Relaxed crystal structures

CaBi2 (C2/m), relaxed in r2SCAN+rVV10:
{"group": "C2/m", "cell": {"a": 12.079, "b": 3.6, "c": 9.018, "beta": 102.4}, "sites": [["Ca", "4i", 0.1722, 0, 0.1757], ["Bi", "4i", 0.155, 0, 0.5485], ["Bi", "4i", 0.4382, 0, 0.1411]]}

MgAs2 (C2/m), relaxed in r2SCAN+rVV10:
{"group": "C2/m", "cell": {"a": 10.461, "b": 3.002, "c": 9.035, "beta": 119.83}, "sites": [["Mg", "4i", 0.224, 0, 0.1608], ["As", "4i", 0.1292, 0, 0.5467], ["As", "4i", 0.4785, 0, 0.1278]]}

SrBi2 (C2/m), relaxed in r2SCAN+rVV10:
{"group": "C2/m", "cell": {"a": 11.903, "b": 4.453, "c": 8.375, "beta": 86.43}, "sites": [["Sr", "4i", 0.1064, 0, 0.2285], ["Bi", "4i", 0.1857, 0, 0.6251], ["Bi", "4i", 0.3933, 0, 0.125]]}

CaSb2 (C2/m), relaxed in r2SCAN+rVV10:
{"group": "C2/m", "cell": {"a": 11.285, "b": 4.128, "c": 7.912, "beta": 89.94}, "sites": [["Ca", "4i", 0.1147, 0, 0.2164], ["Sb", "4i", 0.182, 0, 0.6192], ["Sb", "4i", 0.3986, 0, 0.1385]]}

CaBi2 (C2/m), relaxed in r2SCAN+rVV10:
{"group": "C2/m", "cell": {"a": 11.16, "b": 4.315, "c": 8.388, "beta": 89.9}, "sites": [["Ca", "4i", 0.1002, 0, 0.2382], ["Bi", "4i", 0.1865, 0, 0.6242], ["Bi", "4i", 0.3876, 0, 0.1179]]}

SrSb2 (C2/m), relaxed in r2SCAN+rVV10:
{"group": "C2/m", "cell": {"a": 11.938, "b": 4.236, "c": 8.037, "beta": 86.82}, "sites": [["Sr", "4i", 0.1144, 0, 0.2166], ["Sb", "4i", 0.1821, 0, 0.624], ["Sb", "4i", 0.3977, 0, 0.142]]}

SrSb2 (C2/m), relaxed in r2SCAN:
{"group": "C2/m", "cell": {"a": 12.012, "b": 4.263, "c": 8.088, "beta": 86.81}, "sites": [["Sr", "4i", 0.1149, 0, 0.2171], ["Sb", "4i", 0.182, 0, 0.625], ["Sb", "4i", 0.3978, 0, 0.1441]]}
